Relaxed structures: amorphous SiO2/HfO2 with an oxide layer of 75% Gd and 25% Al

Each slab has the added oxide between SiO2 below and HfO2 above. Learned potentials melted, quenched and relaxed it. DFT then relaxed only its middle, for up to 12 steps.

A slab (Al2Gd6Hf24O108Si24), relaxed in r2SCAN:
164
Lattice="10.5 0 0 0 10.5 0 0 0 30" pbc="T T F"
O 4.485 0.013 5.196
O 4.401 7.62 5.259
O 4.502 2.638 5.743
O 2.312 8.982 5.837
Si 3.951 9.093 5.795
O 3.802 5.15 5.939
Si 5.057 1.201 6.193
O 6.688 1.162 6.358
Si 4.222 6.594 6.54
O 2.048 3.235 6.571
Si 3.596 3.694 6.587
O 0.42 6.954 6.973
Si 1.615 8.083 7.046
O 8.996 0.065 7.245
O 10.227 4.294 7.196
O 5.656 6.439 7.282
O 4.698 9.013 7.259
O 8.428 6.353 7.472
O 2.917 7.122 7.455
Si 7.608 0.792 7.674
O 4.47 0.941 7.711
Si 0.862 3.185 7.671
Si 9.959 5.845 7.712
O 0.916 9.347 7.847
O 0.477 1.61 7.854
Si 10.395 0.1 8.108
O 4.059 3.789 8.134
Si 6.963 6.134 8.174
Si 5.059 10.08 8.407
O 8.03 2.126 8.546
O 6.933 4.547 8.465
O 6.671 10.283 8.573
O 1.39 3.783 9.098
Si 7.179 3.228 9.344
O 10.227 5.825 9.298
O 6.962 6.962 9.539
Si 4.325 3.327 9.634
O 9.813 10.17 9.612
O 5.761 2.574 9.692
O 4.524 9.736 9.836
O 3.306 2.231 10.178
Si 0.7 4.859 10.183
O 4.42 4.664 10.581
O 2.716 8.113 10.604
O 7.812 3.453 10.823
Si 9.489 9.375 10.998
O 1.538 5.921 11.079
Si 7.333 7.027 11.108
Si 3.674 9.31 11.133
O 8.077 8.503 11.233
O 10.285 4.059 11.253
O 0.137 8.277 11.342
O 2.688 0.06 11.502
Si 3.372 1.53 11.645
Si 1.572 7.497 11.561
O 8.394 5.906 11.661
Si 8.793 4.328 11.827
O 5.893 6.566 11.812
O 9.407 0.179 12.02
Si 4.942 5.227 12
O 4.867 1.402 12.216
O 4.602 8.944 12.37
O 2.453 2.438 12.569
O 5.808 4.15 12.839
Gd 6.712 2.117 12.922
O 3.68 5.479 13.063
O 1.98 7.792 13.105
O 8.528 3.652 13.254
Si 9.711 0.658 13.537
O 0.052 2.016 13.883
Al 1.772 2.273 14.086
O 8.294 0.946 14.325
Si 2.582 5.24 14.343
O 1.045 5.63 14.313
Gd 4.169 8.238 14.298
O 10.268 9.907 14.376
Gd 0.471 7.737 14.844
O 2.607 3.666 14.914
O 6.041 7.115 14.887
Gd 5.529 4.759 15.023
O 6.135 2.439 15.137
O 7.801 5.354 15.279
O 8.678 7.996 15.264
O 3.546 6.013 15.434
O 2.037 1.299 15.52
Gd 9.003 3.368 15.518
Si 7.503 6.931 15.573
O 4.185 10.271 15.642
O 2.414 8.336 15.757
Hf 8.867 10.119 16.056
O 6.762 9.844 16.198
Hf 5.433 1.085 16.427
O 0.219 9.495 16.747
Hf 2.39 10.113 16.678
O 0.34 3.683 16.914
O 8.74 1.515 16.981
Hf 2.173 2.822 16.957
O 5.739 4.615 17.185
O 7.251 7.056 17.24
O 4.226 2.426 17.386
O 0.535 6.647 17.389
Gd 2.849 6.796 17.485
O 2.842 4.528 17.788
O 8.422 4.542 17.77
O 1.714 1.149 18.026
Hf 6.606 8.973 18
O 8.599 9.145 17.987
Al 6.983 5.497 18.05
O 6.476 0.684 18.213
O 4.877 7.832 18.175
O 2.029 8.82 18.349
Hf 10.291 4.944 18.508
Hf 10.413 8.348 18.5
O 3.989 10.497 18.491
Hf 4.572 4.141 18.786
Hf 8.094 2.046 18.881
O 5.978 5.594 19.505
Hf 2.149 0.029 19.628
O 6.096 2.684 19.737
O 9.345 3.381 19.701
O 9.888 6.647 19.656
O 3.424 5.997 19.773
Hf 5.352 0.657 19.926
O 8.623 0.747 20.112
O 1.037 4.517 20.081
O 6.09 9.253 20.109
O 0.447 9.474 20.096
Hf 4.724 7.476 20.175
O 3.753 3.454 20.539
O 1.133 1.6 20.636
O 3.597 0.695 20.908
O 8.719 8.512 21.026
O 3.285 8.514 21.161
Hf 10.413 3.237 21.385
Hf 2.497 5.024 21.403
Hf 9.802 10.289 21.667
Hf 9.948 6.913 21.761
O 5.83 7.134 21.813
O 6.05 1.225 21.919
Hf 5.223 3.296 21.905
O 1.505 6.595 22.063
Hf 2.409 1.504 22.298
O 9.598 4.929 22.345
O 9.557 1.761 22.441
Hf 7.271 8.548 22.38
O 1.656 3.433 22.471
O 1.123 0.06 22.602
O 7.078 3.636 22.636
O 4.29 5.056 22.573
O 0.037 8.47 22.85
Hf 2.128 8.628 22.854
O 8.213 10.227 22.997
O 4.125 2.247 23.122
O 8.334 6.97 23.086
Hf 5.164 0.312 23.535
Hf 7.846 1.885 23.556
Hf 4.932 6.77 23.596
O 3.245 10.361 23.554
O 5.73 8.84 23.706
Hf 7.971 5.012 23.771
O 3.178 7.501 24.098
O 6.317 5.771 24.57
O 6.404 1.193 24.726
O 8.569 3.357 24.675

A slab (Al2Gd6Hf24O108Si24), relaxed in r2SCAN:
164
Lattice="10.5 0 0 0 10.5 0 0 0 29" pbc="T T F"
O 0.985 2.749 5.146
O 1.237 5.369 5.272
O 4.037 5.784 5.343
O 2.121 0.061 5.519
O 10.129 0.573 5.52
O 2.299 7.861 5.497
O 9.185 4.072 5.728
Si 0.334 4.105 5.843
O 6.572 4.59 5.831
Si 2.515 6.272 5.82
O 8.583 8.67 5.825
Si 1.067 1.28 5.855
O 7.373 2.01 5.907
O 6.233 7.219 5.891
Si 5.492 5.781 6.157
Si 7.741 3.559 6.359
Si 1.964 9.177 6.394
Si 9.562 9.841 6.433
O 6.373 9.893 6.364
Si 7.108 8.425 6.524
Si 7.122 0.737 6.923
O 0.416 9.106 6.945
O 8.574 0.166 7.45
O 1.441 1.63 7.424
O 0.587 4.054 7.443
O 2.531 6.176 7.438
O 5.068 5.57 7.718
O 2.905 9.26 7.721
O 7.752 3.458 8.015
O 3.155 3.699 7.988
O 7.347 8.009 8.083
O 6.284 1.317 8.179
Si 1.657 3.068 8.16
Si 3.575 5.255 8.272
O 9.813 6.658 8.412
Si 8.384 7.242 9.012
Si 7.101 2.421 9.09
Si 2.773 9.012 9.321
O 1.548 7.941 9.538
O 1.276 2.884 9.686
Si 0.132 7.276 9.717
O 3.309 5.621 9.824
O 7.605 6.082 9.817
O 4.235 8.488 9.789
O 8.358 1.829 9.918
O 9.267 8.261 10.035
O 5.991 3.078 10.059
O 2.29 10.293 10.195
O 0.104 6.232 10.954
O 6.604 9.382 11.03
Si 5.252 8.496 11.076
O 10.31 0.332 11.184
Si 9.172 1.588 11.306
Si 1.156 3.055 11.285
Si 7.097 6.098 11.358
O 5.746 6.96 11.425
Si 1.464 0.247 11.521
Si 3.13 5.373 11.461
O 10.062 2.906 11.637
Si 5.704 3.547 11.578
O 1.84 4.405 11.738
O 4.368 4.368 11.746
O 1.899 1.756 11.925
O 6.915 4.614 11.98
O 8.309 6.765 12.216
Gd 8.574 9.269 12.157
O 4.423 9.141 12.295
O 8.115 0.999 12.357
Si 9.942 6.433 12.431
O 3.05 6.637 12.413
O 5.772 2.418 12.69
O 1.687 9.766 12.77
O 10.34 7.881 12.998
Gd 5.754 0.23 13.145
O 10.143 5.163 13.35
O 7.224 9.124 13.893
Gd 3.457 8.188 14.02
Al 0.599 9.145 13.991
O 9.693 10.071 14.297
Gd 6.647 3.408 14.629
O 4.169 10.312 14.749
Si 9.858 5.033 14.984
O 8.214 5.38 15.049
O 6.63 0.883 15.178
O 1.591 8.623 15.295
O 4.691 2.732 15.442
O 10.238 3.495 15.398
Hf 8.12 10.065 15.429
O 5.546 5.082 15.549
O 5.031 7.751 15.565
O 0.307 6.077 15.731
Hf 6.689 6.681 15.723
Hf 4.599 0.925 16.284
O 7.855 2.936 16.393
O 8.047 8.303 16.423
Al 9.536 2.473 16.58
Hf 4.205 4.067 16.92
O 9.373 0.719 16.961
Gd 0.513 7.694 17.131
O 3.235 5.717 17.236
O 3.102 2.272 17.347
O 6.411 6.582 17.693
O 6.069 1.331 17.754
Gd 4.376 7.939 17.774
O 4.219 10.132 17.849
O 5.873 4.019 17.985
O 9.302 6.253 18.067
Hf 7.387 2.759 18.3
O 9.508 2.858 18.344
O 2.269 7.675 18.349
Hf 8.047 7.876 18.467
O 9.607 9.156 18.702
O 6.407 8.967 18.84
Hf 9.619 0.6 19.118
O 1.177 4.123 19.066
Hf 2.537 2.52 19.244
O 3.75 4.117 19.229
Hf 5.613 0.195 19.298
Hf 2.469 5.807 19.257
Hf 9.776 4.903 19.428
Hf 6.051 5.414 19.442
O 7.716 1.188 19.717
O 7.754 4.213 19.651
O 0.82 1.366 19.765
O 4.369 6.634 19.788
O 4.139 1.454 19.921
O 0.615 6.41 19.931
O 7.542 6.712 19.98
O 2.447 0.104 21.498
O 5.957 0.108 21.496
O 9.458 0.107 21.492
O 2.445 5.356 21.5
O 5.955 5.361 21.496
O 9.452 5.36 21.503
O 2.45 2.628 21.698
O 5.953 2.632 21.689
O 9.451 2.635 21.69
O 2.46 7.881 21.695
O 5.96 7.884 21.687
O 9.463 7.882 21.695
Hf 0.699 1.514 21.981
Hf 4.203 1.517 21.984
Hf 7.704 1.516 21.977
Hf 0.709 6.765 21.989
Hf 4.209 6.768 21.982
Hf 7.709 6.767 21.983
Hf 2.451 4.1 23.084
Hf 5.954 4.101 23.078
Hf 9.451 4.1 23.083
Hf 5.962 9.35 23.079
Hf 2.461 9.35 23.084
Hf 9.462 9.353 23.079
O 7.713 0.141 23.447
O 4.202 5.391 23.45
O 0.704 0.139 23.453
O 4.206 0.141 23.452
O 0.697 2.948 23.51
O 4.205 2.952 23.509
O 7.701 2.951 23.506
O 0.703 5.389 23.46
O 7.7 5.393 23.456
O 0.714 8.197 23.516
O 4.215 8.2 23.51
O 7.709 8.2 23.508

A slab (Al2Gd6Hf24O108Si24), relaxed in r2SCAN:
164
Lattice="10.5 0 0 0 10.5 0 0 0 29" pbc="T T F"
O 5.09 1.649 5.341
O 3.092 10.142 5.323
O 2.459 2.173 5.356
O 7.808 2.2 5.606
O 2.63 7.328 5.63
Si 3.602 1.123 5.826
O 10.441 2.784 5.921
O 6.095 4.151 5.867
O 2.141 4.635 6.014
O 9.418 0.23 6.084
Si 6.279 2.517 6.058
O 0.182 6.115 6.076
Si 3.26 8.761 6.174
Si 1.507 3.139 6.253
Si 9.194 1.832 6.382
Si 1.749 6.162 6.406
O 4.846 8.746 6.397
O 8.343 5.433 6.513
O 9.32 8.074 6.641
O 6.265 6.781 6.813
Si 6.777 5.261 6.858
O 7.219 9.412 6.936
Si 9.443 6.507 7.012
Si 8.832 9.543 7.037
Si 6.088 8.315 7.303
O 3.617 1.126 7.457
O 6.202 2.205 7.656
O 2.619 8.9 7.651
O 1.699 2.822 7.848
O 8.988 1.961 8.007
O 1.749 6.509 8.014
O 6.53 4.688 8.358
Si 3.077 2.262 8.484
O 9.324 9.931 8.535
O 4.138 3.494 8.584
O 9.465 6.393 8.644
Si 5.746 3.326 8.735
Si 2.61 7.685 8.726
O 5.972 8.357 8.936
O 3.969 6.852 9.04
Si 9.006 0.887 9.223
O 7.563 0.483 9.863
Si 5.264 7.247 9.912
O 1.773 8.319 9.945
O 2.759 1.868 9.997
Si 9.678 5.798 10.186
O 9.886 1.583 10.33
O 6.139 3.327 10.333
O 0.479 4.897 10.296
O 6.126 6.029 10.47
O 8.394 4.871 10.673
Gd 0.977 2.875 10.788
Si 6.834 4.673 11.046
O 4.701 7.874 11.299
Si 1.712 9.19 11.281
Si 7.19 10.449 11.319
O 5.678 0.586 11.384
O 9.737 6.994 11.374
O 3.109 9.957 11.434
O 0.482 10.196 11.566
O 7.032 8.849 11.724
Si 4.369 0.113 12.174
O 8.359 0.425 12.356
O 1.453 8.029 12.437
Si 5.745 8.203 12.507
O 6.46 4.482 12.612
Si 10.373 7.506 12.775
Si 9.863 10.445 12.768
O 1.732 2.853 12.904
Gd 4.137 3.572 12.905
O 3.873 1.255 13.153
O 4.975 9.48 13.215
O 3.441 5.473 13.269
O 9.695 8.898 13.332
O 5.773 7.215 13.748
O 10.442 1.084 13.767
O 0.133 6.45 13.967
Gd 2.814 7.27 14.077
Si 1.078 2.216 14.259
Al 3.608 0.511 14.738
O 4.869 3.437 14.925
Gd 6.463 5.044 14.902
O 0.459 3.48 15.106
O 2.161 1.399 15.162
O 3.243 9.35 15.181
O 5.199 0.605 15.524
Hf 0.394 5.354 15.745
Gd 5.491 8.764 15.738
O 2.09 6.482 15.933
Al 5.55 2.234 16.147
O 7.114 3.231 16.051
O 6.689 6.881 16.144
O 9.227 5.705 16.692
O 4.199 2.188 17.43
O 4.063 8.301 17.461
Gd 2.565 10.315 17.567
O 6.577 1.473 17.746
O 1.249 4.936 17.673
O 9.065 8.724 17.731
O 6.577 8.935 17.698
O 9.121 1.506 17.772
O 1.503 1.802 17.837
O 3.887 5.109 17.752
Hf 7.843 6.968 17.77
O 1.369 8.466 17.757
Hf 7.811 3.192 17.958
O 6.895 5.061 18.038
Hf 2.692 6.849 17.959
Hf 2.742 3.425 18.177
Hf 8.001 10.384 18.277
O 9.436 3.551 19.13
O 4.178 10.41 19.109
Hf 0.099 1.612 19.236
Hf 0.022 8.602 19.23
Hf 5.237 8.626 19.245
Hf 5.225 1.631 19.291
Hf 0.068 5.162 19.331
Hf 5.295 5.177 19.28
O 9.403 6.757 19.261
O 4.138 6.89 19.514
O 6.664 7.023 19.596
O 1.365 10.366 19.627
O 6.682 3.2 19.695
O 4.123 3.384 19.651
O 1.458 6.793 19.685
O 9.409 10.353 19.663
O 1.421 3.417 19.78
O 6.645 10.393 19.799
O 0.266 1.627 21.362
O 5.515 1.622 21.374
O 0.261 5.122 21.362
O 5.511 5.116 21.376
O 0.263 8.624 21.364
O 5.513 8.613 21.375
O 2.795 1.621 21.558
O 8.044 1.619 21.567
O 2.791 5.126 21.56
O 8.038 5.117 21.576
O 2.793 8.624 21.56
O 8.041 8.619 21.571
Hf 1.678 3.373 21.841
Hf 1.677 6.874 21.844
Hf 1.678 10.374 21.844
Hf 6.927 3.367 21.862
Hf 6.927 6.868 21.862
Hf 6.93 10.369 21.858
Hf 4.261 1.62 22.955
Hf 9.519 1.62 22.953
Hf 4.26 5.121 22.956
Hf 9.518 5.118 22.954
Hf 4.26 8.62 22.956
Hf 9.517 8.62 22.954
O 0.314 3.373 23.32
O 5.557 3.367 23.335
O 0.313 6.871 23.32
O 5.557 6.865 23.335
O 0.312 10.375 23.319
O 5.556 10.369 23.325
O 3.114 3.372 23.371
O 8.371 3.367 23.387
O 3.114 6.874 23.375
O 8.373 6.871 23.384
O 3.114 10.372 23.378
O 8.371 10.371 23.384

A slab (Al2Gd6Hf24O108Si24), relaxed in r2SCAN:
164
Lattice="10.5 0 0 0 10.5 0 0 0 29" pbc="T T F"
O 4.387 8.602 5.094
O 2.157 7.042 5.234
O 7.006 9.18 5.259
O 1.742 9.541 5.312
O 4.971 0.527 5.504
O 9.665 8.575 5.521
Si 2.89 8.423 5.669
Si 5.517 9.542 5.811
O 5.868 2.868 5.948
O 10.315 5.756 5.914
O 10.125 0.453 6.042
O 2.182 4.626 5.973
O 7.888 6.806 6.018
O 8.047 4.34 6.118
Si 8.16 8.385 6.093
Si 0.329 9.527 6.131
Si 1.388 6 6.211
O 3.144 2.26 6.257
Si 4.702 1.822 6.415
O 0.4 2.81 6.432
Si 8.85 5.644 6.582
Si 1.938 3.24 6.736
Si 7.188 3.207 6.84
Si 9.874 1.693 7.013
O 8.286 2.009 6.996
O 3.113 8.473 7.286
O 5.635 9.435 7.424
O 1.496 6.551 7.743
O 8.072 8.752 7.687
O 0.643 9.047 7.669
O 4.987 1.571 8.008
O 8.966 5.626 8.206
Si 1.843 8.073 8.21
O 1.97 3.516 8.321
O 6.578 3.609 8.31
O 10.328 1.296 8.498
Si 6.776 9.222 8.551
Si 6.194 1.88 9.04
O 6.983 0.399 9.056
Si 0.793 2.594 9.246
O 10.191 3.759 9.56
Si 9.526 5.232 9.644
O 2.13 7.973 9.79
O 6.32 8.342 9.798
O 0.018 6.445 10.077
O 1.719 2.142 10.467
O 5.589 2.259 10.466
O 8.443 5.257 10.871
Si 1.091 7.292 10.864
Gd 3.686 2.853 11.113
Gd 5.133 7.699 11.465
O 4.277 5.561 11.606
O 0.581 8.511 11.795
O 1.76 6.314 11.971
O 10.306 4.167 12.326
O 3.273 8.521 12.314
Si 8.784 4.812 12.394
Si 3.063 5.623 12.638
O 2.433 4.095 12.741
O 7.813 3.608 12.797
Si 1.805 8.986 12.787
O 1.592 0.062 12.935
O 3.621 1.826 13.118
Si 0.955 3.83 13.36
O 8.797 5.99 13.54
O 5.999 7.508 13.492
O 5.356 10.102 13.7
Si 2.286 1.18 13.839
O 1.048 2.312 13.958
O 3.321 6.008 14.187
O 1.5 8.232 14.236
Si 7.347 3.264 14.326
O 6.712 1.813 14.352
Si 5.619 8.76 14.488
O 6.267 4.398 14.719
Hf 4.903 1.195 14.836
O 0.672 4.611 14.768
Gd 10.399 6.689 14.919
Al 2.903 7.504 15.055
O 2.886 0.728 15.236
O 8.687 3.333 15.287
Gd 6.908 6.303 15.267
O 4.34 8.333 15.385
O 6.926 8.762 15.498
O 10.363 0.83 15.889
Hf 10.483 2.837 15.947
O 4.787 2.719 16.27
O 8.855 6.637 16.446
O 1.98 6.728 16.363
O 5.576 0.299 16.575
Gd 3.586 4.557 16.551
O 1.849 3.094 16.762
Al 7.1 9.834 16.905
O 5.29 6.098 17.002
Si 10.409 10.259 17.078
O 9.003 9.384 17.199
O 1.085 9.212 17.415
O 10.131 3.095 17.922
Hf 5.466 1.838 17.963
O 7.384 0.689 18.132
O 6.808 8.613 18.247
Hf 1.914 7.42 18.261
Hf 8.689 7.441 18.275
O 10.43 0.768 18.431
O 6.944 3.17 18.435
O 3.703 2.991 18.532
O 3.74 8.358 18.453
Hf 1.657 2.302 18.644
O 2.862 5.65 18.66
Hf 5.38 7.124 18.679
Hf 8.691 2.077 18.948
O 0.027 7.271 18.887
O 7.411 6.12 18.991
O 2.319 0.586 19.413
O 5.211 0.46 19.531
Gd 0.044 9.613 19.947
Hf 6.892 4.466 20.045
O 5.152 5.711 20.048
Hf 3.625 9.718 19.999
Hf 7.036 9.924 20.011
Hf 3.603 4.345 20.055
O 8.574 8.502 20.244
O 8.637 0.625 20.339
O 1.826 3.302 20.346
O 8.576 3.374 20.448
O 1.946 8.472 20.378
O 5.301 3.256 20.535
O 5.382 8.537 20.488
O 0.019 4.46 22.119
O 3.52 4.46 22.121
O 7.022 4.457 22.12
O 0.028 9.711 22.115
O 3.527 9.706 22.116
O 7.021 9.709 22.118
O 0.02 1.934 22.313
O 3.523 1.932 22.306
O 7.018 1.932 22.311
O 0.017 7.183 22.314
O 3.521 7.181 22.317
O 7.025 7.179 22.308
Hf 1.771 3.05 22.599
Hf 8.769 3.049 22.602
Hf 5.27 3.051 22.601
Hf 1.77 8.297 22.599
Hf 5.274 8.297 22.6
Hf 8.77 8.299 22.599
Hf 0.022 0.462 23.7
Hf 3.523 0.462 23.698
Hf 7.02 0.464 23.702
Hf 0.016 5.712 23.705
Hf 3.518 5.711 23.706
Hf 7.021 5.713 23.703
O 1.775 1.608 24.123
O 5.268 1.612 24.129
O 8.769 1.612 24.128
O 1.768 4.416 24.075
O 5.267 4.419 24.076
O 8.768 4.419 24.075
O 1.764 6.858 24.129
O 5.273 6.86 24.127
O 8.767 6.864 24.134
O 1.775 9.666 24.07
O 5.274 9.669 24.073
O 8.775 9.672 24.067

A slab (Al2Gd6Hf24O108Si24), relaxed in r2SCAN:
164
Lattice="10.5 0 0 0 10.5 0 0 0 29" pbc="T T F"
O 1.002 2.716 5.197
O 2.278 7.878 5.219
O 2.104 0.169 5.26
O 9.487 4.816 5.314
O 1.642 5.239 5.326
O 3.65 2.209 5.462
O 10.461 9.365 5.521
Si 0.465 4.179 5.739
Si 2.14 1.703 5.812
Si 1.547 9.244 5.801
O 4.192 6.049 5.904
Si 2.596 6.413 5.924
O 9.032 7.354 5.905
O 7.857 9.764 5.868
O 6.905 5.936 5.962
O 5.622 3.816 6.061
O 6.033 1.217 6.234
Si 8.516 5.862 6.175
Si 9.152 8.893 6.333
Si 4.952 2.414 6.41
Si 5.515 5.344 6.577
Si 6.982 0.121 6.936
O 0.287 3.91 7.329
O 2.01 1.713 7.448
O 1.738 9.137 7.404
O 2.138 6.531 7.479
O 8.753 5.523 7.739
O 6.092 9.52 7.766
O 8.085 0.843 7.919
O 4.447 2.524 7.96
O 9.304 9.105 7.968
O 5.449 5.414 8.213
O 3.814 0.083 8.328
Si 2.284 7.912 8.301
Si 9.769 4.477 8.429
Si 3.244 1.565 8.49
O 3.886 8.082 8.55
Si 4.805 9.402 8.737
Si 8.901 10.345 8.945
O 9.11 3.237 9.21
O 0.028 5.395 9.497
Si 5.439 4.87 9.737
O 10.234 0.22 9.818
O 6.622 3.692 9.754
O 1.6 7.773 9.768
O 2.724 1.883 9.969
O 7.809 10.185 10.157
O 4.074 4.228 10.281
O 5.156 9.533 10.324
Si 8.035 3.444 10.395
O 5.873 5.84 10.963
Si 10.211 5.313 11.05
Si 1.235 7.692 11.342
Si 0.09 0.033 11.416
O 8.056 2.162 11.357
O 8.701 4.67 11.357
Si 7.841 0.562 11.528
Si 2.634 1.637 11.551
O 10.375 6.8 11.633
O 0.776 4.306 11.667
O 0.848 9.177 11.788
Si 5.033 10.058 11.846
O 3.797 0.605 11.943
O 1.108 1.186 11.852
O 9.205 0.095 12.293
O 6.418 0.402 12.272
Gd 4.54 4.81 12.334
O 2.398 7.07 12.283
O 2.705 2.923 12.586
O 4.953 8.961 12.996
Si 1.352 3.778 13.079
O 6.083 3.61 13.45
Gd 8.289 4.215 13.787
O 2.036 5.013 13.845
O 0.085 3.169 13.857
Si 2.603 6.568 13.871
O 4.205 6.317 14.018
O 8.085 2.283 14.738
Hf 6.019 2.065 14.789
O 4.386 0.847 14.867
O 1.852 7.451 14.938
Hf 5.365 9.234 14.93
O 7.921 5.623 15.279
O 6.686 0.143 15.514
O 1.314 1.002 15.505
Hf 10.037 1.918 15.511
O 6.351 7.735 15.678
Gd 5.425 5.671 15.921
O 3.752 9.06 16.009
O 5.45 3.328 16.141
Hf 2.991 0.517 16.356
O 9.22 0.463 16.63
O 9.978 3.419 16.648
Gd 8.473 7.275 16.599
O 3.501 6.021 16.823
Hf 2.461 7.68 16.911
Al 7.532 0.228 17.055
O 0.37 7.809 17.314
O 3.795 1.734 17.656
O 7.475 9.113 17.747
O 2.253 9.715 17.836
O 6.821 1.626 17.969
O 6.145 4.998 18.074
Hf 5.304 3.061 18.193
O 1.062 1.874 18.284
Gd 0.065 10.098 18.271
O 0.955 5.421 18.356
O 8.878 6.048 18.439
Hf 0.083 3.643 18.54
Al 0 6.927 18.904
O 3.393 7.599 18.855
O 3.787 3.521 19.413
O 9.529 8.349 19.423
O 8.947 0.347 19.488
O 8.844 3.528 19.504
Hf 7.435 5.245 19.591
Gd 2.778 5.534 19.611
Hf 2.561 1.868 19.679
Hf 7.729 1.769 19.846
Hf 7.712 8.957 19.773
O 3.859 0.324 19.941
Hf 2.836 9.225 19.872
O 6.376 3.443 20.12
O 1.277 0.031 20.219
O 6.77 7.109 20.151
O 6.569 0.094 20.295
O 1.278 3.528 20.251
O 1.184 7.147 20.256
O 7.694 1.847 21.857
O 2.447 1.851 21.869
O 2.45 5.349 21.875
O 7.697 5.354 21.859
O 2.447 8.844 21.868
O 7.695 8.846 21.863
O 5.167 1.84 22.057
O 10.423 1.85 22.058
O 5.173 5.343 22.066
O 10.424 5.346 22.062
O 5.171 8.84 22.063
O 10.422 8.848 22.056
Hf 1.038 0.097 22.348
Hf 6.285 0.092 22.346
Hf 6.284 3.591 22.34
Hf 1.041 3.598 22.357
Hf 1.041 7.097 22.354
Hf 6.29 7.093 22.351
Hf 8.95 1.846 23.442
Hf 8.951 5.346 23.445
Hf 8.954 8.847 23.445
Hf 3.703 1.839 23.453
Hf 3.706 5.34 23.459
Hf 3.703 8.838 23.454
O 2.411 0.096 23.82
O 7.659 0.102 23.814
O 2.411 3.591 23.832
O 7.659 3.599 23.808
O 2.411 7.098 23.83
O 7.66 7.098 23.824
O 4.854 0.089 23.878
O 10.1 0.097 23.871
O 4.855 3.586 23.876
O 10.099 3.595 23.878
O 4.855 7.088 23.881
O 10.1 7.098 23.872

A slab (Al2Gd6Hf24O108Si24), relaxed in r2SCAN:
164
Lattice="10.5 0 0 0 10.5 0 0 0 29" pbc="T T F"
O 3.56 4.599 5.143
O 1.228 3.155 5.346
O 6.222 5.467 5.397
O 5.62 2.829 5.469
O 1.014 5.761 5.496
O 0.452 0.403 5.74
Si 5.069 4.354 5.789
Si 2.032 4.522 5.795
O 8.871 6.285 5.811
O 6.392 0.08 5.854
O 6.923 8.059 5.918
O 0.21 8.219 6
Si 7.275 6.494 6.152
Si 0.953 1.858 6.307
Si 10.4 6.647 6.297
Si 6.131 1.59 6.421
Si 7.186 9.444 6.733
Si 10.399 9.663 6.673
O 8.786 9.761 6.843
O 2.431 1.623 6.916
O 7.603 1.926 6.98
O 10.278 2.245 7.361
O 4.848 4.446 7.396
O 2.263 4.556 7.407
O 5.017 1.381 7.574
O 8.531 4.134 7.736
O 7.056 6.276 7.743
Si 8.781 2.547 7.868
O 0.083 6.417 7.907
Si 3.51 1.493 8.108
O 0.661 9.747 8.118
O 6.623 9.384 8.268
Si 3.548 4.322 8.365
Si 7.683 5.137 8.674
O 3.064 0.186 8.918
O 3.448 2.837 9.013
O 8.507 2.022 9.383
Si 1.568 10.26 9.386
Si 10.324 6.028 9.455
O 6.546 4.475 9.588
O 3.548 5.411 9.551
O 8.737 5.794 9.678
Si 6.966 9.208 9.824
O 8.48 8.719 10.041
O 0.98 1.096 10.123
O 0.602 4.749 10.072
O 0.086 7.279 10.434
O 6.818 0.174 10.537
O 5.956 8.2 10.539
O 1.825 9.237 10.617
Si 7.75 1.518 10.716
O 6.472 2.474 11.158
Si 6.362 4.099 11.151
Si 3.694 5.521 11.168
Si 9.368 8.028 11.21
Si 1.659 1.646 11.521
O 3.228 1.847 11.551
O 4.887 4.508 11.614
O 3.952 7.053 11.598
Si 0.856 4.522 11.696
O 8.757 1.391 11.93
O 0.811 2.928 11.984
O 2.387 5.051 11.974
Si 5.318 7.836 11.998
O 7.519 4.664 12.102
O 10.103 9.188 12.057
Si 1.227 9.311 12.141
O 8.527 7.153 12.237
Gd 4.931 0.935 12.467
O 1.425 0.414 12.656
O 10.461 5.35 12.695
O 6.134 6.708 12.794
O 5.229 9.199 12.86
Si 7.606 6.045 12.978
O 1.851 8.375 13.232
Hf 8.533 1.142 13.876
O 6.503 1.514 13.953
Gd 1.02 6.473 14.229
O 7.834 9.733 14.249
O 3.863 0.379 14.37
O 7.869 5.696 14.521
O 10.206 0.14 14.71
Hf 1.868 0.355 14.88
O 9.734 7.498 14.994
Hf 5.73 9.628 15.013
O 8.793 2.682 15.073
Al 9.301 9.18 15.118
O 6.138 7.651 15.313
O 1.32 4.677 15.397
O 5.231 4.468 15.698
O 1.619 9.207 15.909
O 1.767 1.962 15.974
Gd 6.688 2.639 15.997
Al 5.226 6.224 15.996
Hf 8.065 6.845 16.162
O 6.58 0.349 16.331
O 3.528 6.576 16.263
Gd 3.133 3.895 16.456
Gd 10.379 3.486 16.593
O 4.458 9.392 16.587
O 8.469 8.792 16.69
Hf 2.837 8.311 17.102
O 9.063 5.641 17.37
O 6.301 6.367 17.435
O 8.486 1.692 17.563
O 5.159 2.127 17.629
Hf 7.816 10.264 17.92
O 1.841 4.434 18.057
Hf 4.618 0.232 18.281
O 1.753 7.437 18.49
O 2.824 9.843 18.526
O 9.848 3.575 18.83
O 6.164 9.731 18.828
O 9.506 10.177 18.953
O 4.48 4.413 19.079
O 7.113 4.293 19.329
Hf 5.802 5.972 19.347
Hf 9.031 5.307 19.379
Hf 2.207 5.735 19.43
Hf 9.296 1.788 19.48
Hf 5.641 2.85 19.535
Gd 1.071 9.591 19.801
O 4.275 1.365 19.933
O 7.347 1.558 19.971
O 0.318 6.068 20.037
O 3.985 6.707 19.953
O 7.593 6.663 19.976
O 0.608 1.253 20.069
O 2.203 2.851 21.621
O 5.705 2.854 21.618
O 9.197 2.857 21.622
O 2.219 8.1 21.614
O 5.712 8.104 21.614
O 9.204 8.105 21.62
O 2.207 0.325 21.81
O 5.711 0.328 21.809
O 9.209 0.327 21.812
O 2.211 5.573 21.814
O 5.711 5.575 21.816
O 9.211 5.579 21.824
Hf 0.458 1.441 22.103
Hf 3.959 1.442 22.099
Hf 7.459 1.446 22.101
Hf 0.463 6.688 22.104
Hf 3.962 6.691 22.1
Hf 7.459 6.694 22.106
Hf 2.209 4.105 23.206
Hf 5.707 4.105 23.206
Hf 9.206 4.106 23.21
Hf 2.213 9.353 23.199
Hf 5.712 9.356 23.198
Hf 9.21 9.357 23.204
O 0.461 0 23.629
O 3.96 0.004 23.624
O 7.462 0.007 23.626
O 0.453 2.809 23.576
O 3.958 2.811 23.573
O 7.452 2.813 23.579
O 0.463 5.251 23.636
O 3.957 5.254 23.632
O 7.457 5.256 23.636
O 0.468 8.059 23.57
O 3.966 8.062 23.572
O 7.456 8.064 23.578
